Relaxed surfaces of ScVO3 (Pnma)

Miller indices refer to the conventional cell with roughly a = 5.4 Å, b = 7.5 Å, c = 5.1 Å. A slab's termination, or an adsorbate's site, needn't be the most stable one. Unless it was free, the lattice is the bulk crystal's, which may come from another functional.

A (121) slab (48 O, 16 Sc and 16 V atoms), relaxed in r2SCAN:
80
Lattice="7.3345 0 0 -0.429 10.5773 0 0 0 25.0717" pbc="T T F"
O 6.323 9.465 7.485
O 3.562 2.199 7.752
O 7.169 3.606 7.828
O 1.945 5.176 7.804
O 3.762 7.43 7.876
V 0.147 0.162 8.481
Sc 1.87 3.146 8.461
V 0.162 5.429 8.47
V 3.864 0.548 8.627
Sc 5.379 3.128 8.57
V 3.522 5.732 8.639
O 1.68 10.255 8.555
Sc 5.542 8.137 8.689
O 5.763 1.086 8.822
O 5.489 5.401 8.941
Sc 2.172 8.299 8.958
O 0.264 7.374 9.082
O 4.089 9.378 9.601
O 0.983 1.816 9.713
O 3.29 3.987 9.722
O 2.898 6.704 10.192
O 6.818 9.856 10.23
O 0.553 4.706 10.27
O 3.655 1.154 10.512
O 5.722 3.098 10.585
Sc 5.621 0.435 10.935
O 5.512 7.438 10.906
Sc 1.789 0.396 10.991
Sc 5.909 5.343 11.117
V -0.002 8.162 11.1
O 1.866 8.922 11.131
V 0.251 2.969 11.243
V 3.89 3.037 11.317
V 3.771 8.225 11.267
Sc 2.153 5.353 11.51
O 2.039 3.138 12.009
O 7.21 1.245 12.09
O 4.136 4.942 12.105
O 0.541 6.61 12.125
O 4.427 9.767 12.362
O 6.789 4.225 12.709
O 3.341 7.382 12.947
O 4.435 2.17 12.982
O -0.254 9.05 12.967
O 2.272 0.277 13.063
Sc 1.729 8.639 13.562
V 0.42 0.377 13.755
V 4.06 0.446 13.829
V 0.111 5.767 13.805
O 2.015 5.07 13.941
V 3.883 5.83 13.972
Sc 5.308 8.649 13.955
Sc 2.522 3.019 14.081
Sc 6.025 2.98 14.137
O 5.705 6.554 14.166
O 5.923 0.317 14.486
O 0.656 2.261 14.56
O 4.398 4.136 14.842
O 3.329 9.285 14.802
O 0.983 7.288 14.88
O 0.591 10.005 15.35
O 3.327 1.598 15.358
O 7.128 4.614 15.471
O 3.617 6.618 15.99
Sc 1.71 5.693 16.114
O 5.727 8.591 16.131
O 5.883 2.328 16.25
V 0.447 2.867 16.445
Sc 5.674 5.855 16.383
V 0.359 8.26 16.432
Sc 6.266 0.287 16.502
O 2.202 3.737 16.517
Sc 2.441 0.269 16.611
V 4.163 3.252 16.591
V 3.72 8.563 16.601
O 0.119 6.562 17.195
O 4.047 10.386 17.243
O 0.749 1.216 17.319
O 1.937 8.816 17.268
O 4.893 4.527 17.587

A (021) slab (48 O, 16 Sc and 16 V atoms), relaxed in r2SCAN:
80
Lattice="5.3358 0 0 0 12.6319 0 0 0 27.7165" pbc="T T F"
O 5.172 2.935 7.688
O 1.238 12.366 8.08
O 4.041 11.989 8.257
O 1.438 9.686 8.411
Sc 5.218 1.118 8.499
V 0.106 10.91 8.651
V 0.033 4.298 8.805
Sc 0.391 7.879 8.858
O 2.273 7.178 8.976
O 4.336 9.358 9.106
O 4.913 6.184 9.521
O 1.63 4.22 9.74
Sc 2.485 12.224 9.667
V 2.653 8.945 9.864
O 1.204 1.453 10.092
O 3.85 1.094 10.206
O 4.23 3.85 10.209
Sc 2.97 5.82 10.245
V 2.715 2.667 10.289
O 0.405 11.46 10.41
O 0.924 8.468 10.852
O 2.988 10.663 10.972
O 3.59 7.923 11.36
V 0.028 0.621 11.479
Sc 4.878 9.917 11.522
V 5.307 6.881 11.596
Sc 0.353 3.895 11.778
O 1.631 5.842 11.841
O 2.286 3.14 12.175
O 4.317 5.361 12.319
O 1.575 0.225 12.61
O 4.935 2.306 12.729
O 4.222 12.372 12.847
V 2.615 11.234 12.95
Sc 2.293 8.098 13.015
O 1.003 10.11 13.034
V 2.676 4.892 13.234
Sc 3.018 1.587 13.33
O 0.324 7.512 13.471
O 3.671 9.641 13.488
O 1.003 4.501 14.233
O 2.992 6.629 14.249
Sc 0.35 12.555 14.392
V 0.009 9.249 14.487
O 3.671 4.031 14.687
Sc 4.961 6.043 14.706
V 5.282 2.908 14.772
O 1.555 1.769 14.875
O 2.268 11.836 14.992
O 4.243 1.284 15.112
O 1.65 8.78 15.401
O 4.954 11.001 15.546
O 4.3 8.298 15.879
Sc 3.021 10.246 15.942
V 2.64 7.26 16.125
V 2.697 0.889 16.242
Sc 2.211 4.224 16.199
O 0.922 6.219 16.361
O 0.32 3.479 16.749
O 3.592 5.672 16.869
O 3.073 2.681 17.312
V 0.048 11.474 17.432
O 1.182 0.415 17.515
Sc 0.303 8.321 17.475
O 1.563 10.29 17.511
O 3.872 0.056 17.629
V 5.321 5.196 17.857
O 4.299 9.92 17.981
Sc 5.153 1.917 18.054
O 2.245 7.957 18.201
O 1.668 4.783 18.615
O 4.942 6.962 18.744
Sc 3.059 6.261 18.863
V 2.702 9.842 18.916
V 2.775 3.231 19.072
Sc 2.551 0.391 19.222
O 4.106 4.454 19.312
O 1.374 2.152 19.465
O 3.906 1.774 19.641
O 2.504 11.205 20.032

A (111) slab (48 O, 16 Sc and 16 V atoms, net moment 2 μB), relaxed in r2SCAN with the first 30 atoms held:
80
Lattice="7.3345 0 0 3.4528 8.4658 0 0 0 28.0437" pbc="T T F"
O 2.266 3.403 11.919
Sc 9.823 6.154 11.886
Sc 6.014 6.089 12.022
O 4.427 7.459 12.288
O 7.534 1.663 12.425
V 4.096 3.716 12.556
V 7.764 3.716 12.556
O 7.994 5.77 12.687
O 7.218 8.44 12.824
Sc 2.178 1.344 13.09
Sc 5.704 1.279 13.226
O 5.926 4.03 13.193
O 3.341 5.318 13.629
O 3.766 2.409 13.992
O 9.601 7.851 14.052
V 4.096 7.158 14.207
V 7.764 7.158 14.207
O 8.309 3.441 14.421
O 5.926 6.465 14.361
O 1.399 0.531 14.784
O 6.148 1.82 15.22
Sc 6.371 4.571 15.187
Sc 2.561 4.506 15.323
O 8.309 5.876 15.589
O 4.081 0.079 15.726
V 4.311 2.133 15.857
V 7.978 2.133 15.857
O 4.541 4.187 15.988
O 3.766 6.856 16.125
Sc 9.513 8.226 16.391
O 5.78 2.284 7.402
O 2.054 1.196 7.573
V 7.631 2.11 7.616
V 3.937 1.932 7.693
O 7.678 6.811 7.903
O 8.202 3.727 8.144
O 5.673 4.975 8.728
Sc 6.04 7.888 8.653
O 4.403 0.66 9.003
O 4.015 7.318 9.018
Sc 9.252 7.568 8.98
O 3.6 3.309 9.053
V 7.442 5.312 9.13
V 3.938 5.283 9.23
O 7.24 1.578 9.469
Sc 5.675 2.934 9.762
O 9.352 5.623 9.804
Sc 1.746 2.917 9.956
O 6.753 6.927 10.341
O 2.23 0.995 10.642
O 7.245 3.989 10.676
V 0.431 0.271 10.869
V 4.075 0.326 10.938
O 9.392 8.023 11.025
O 4.356 5.076 11.135
O 4.869 2.148 11.463
O 2.459 2.388 16.472
Sc 5.682 8.219 16.546
O 7.245 3.757 16.943
O 0.319 0.768 17.251
O 6.146 6.365 17.342
V 8.029 5.533 17.498
V 4.306 5.551 17.571
O 2.547 4.759 17.668
O 4.823 1.897 17.795
O 8.716 7.349 17.967
Sc 2.66 2.87 18.491
O 2.599 0.338 18.577
Sc 6.356 3.055 18.626
O 5.187 4.603 19.012
V 0.65 0.536 19.166
O 8.232 2.437 19.283
O 4.049 6.986 19.318
V 4.325 0.8 19.44
O 7.861 5.357 19.391
Sc 6.155 6.548 19.422
O 6.22 0.583 19.831
Sc 9.297 6.861 19.758
O 3.776 2.181 20.19
O 7.545 7.691 20.456

A (120) slab (48 O, 16 Sc and 16 V atoms), relaxed in r2SCAN:
80
Lattice="5.0323 0 0 0 13.1207 0 0 0 26.7567" pbc="T T F"
O 2.904 11.612 7.021
O 4.193 2.697 7.837
O 1.403 5.203 7.835
O 3.653 8.016 7.789
Sc 2.55 9.866 7.788
V 2.659 13.063 8.067
O 0.629 10.005 8.191
V 2.671 6.502 8.272
O 1.632 1.507 8.405
Sc 2.385 3.47 8.396
O 4.203 0.213 9.077
V 4.989 2.032 9.21
O 3.457 5.072 9.268
O 1.452 7.421 9.334
V 4.834 8.596 9.283
Sc 0.037 11.465 9.547
O 3.411 9.981 9.607
O 1.891 12.23 9.712
Sc 0.305 5.618 9.788
O 0.939 3.622 9.997
O 3.497 2.533 10.44
O 4.212 7.301 10.719
O 0.887 9.726 10.849
Sc 2.652 0.7 10.899
V 2.587 4.263 11.043
V 2.53 10.842 11.13
O 0.746 1.22 11.225
Sc 2.291 7.902 11.272
O 4.146 11.902 11.361
O 1.567 5.963 11.525
O 4.152 4.804 12.062
Sc 4.974 2.875 12.242
O 3.212 9.409 12.41
O 1.632 11.838 12.527
V 4.975 6.477 12.578
V 0.069 13.016 12.646
O 3.54 1.089 12.738
O 1.835 3.444 12.754
Sc 0.063 10.062 12.807
O 0.899 8.144 13.055
O 3.415 6.944 13.702
Sc 2.579 5.026 13.949
O 1.023 0.879 14.018
O 4.351 11.644 14.003
V 2.586 2.073 14.11
O 4.148 3.25 14.23
V 2.459 8.611 14.179
O 0.696 5.68 14.347
Sc 2.458 12.213 14.514
O 1.636 10.284 14.695
O 4.083 9.126 15.232
O 1.63 3.187 15.396
O 3.262 0.748 15.532
Sc 4.807 7.187 15.484
V 0.013 4.246 15.627
V 0.071 10.825 15.714
Sc 0.136 1.268 15.858
O 3.403 5.363 15.908
O 1.696 7.787 16.037
O 0.981 12.556 16.317
O 3.455 11.466 16.759
O 4.407 2.858 17.045
Sc 2.822 9.47 16.968
Sc 2.554 3.623 17.21
O 0.895 5.107 17.15
O 3.968 7.668 17.423
V 2.318 6.493 17.474
O 0.941 10.016 17.489
V 2.472 13.056 17.547
O 1.687 1.755 17.68
O 4.148 0.461 18.352
Sc 4.901 11.619 18.361
V 0.155 8.586 18.484
O 3.145 5.083 18.566
V 0.143 2.026 18.69
O 3.919 9.885 18.922
O 1.677 12.391 18.919
Sc 0.034 5.222 18.969
O 1.137 7.073 18.967
O 0.388 3.476 19.736
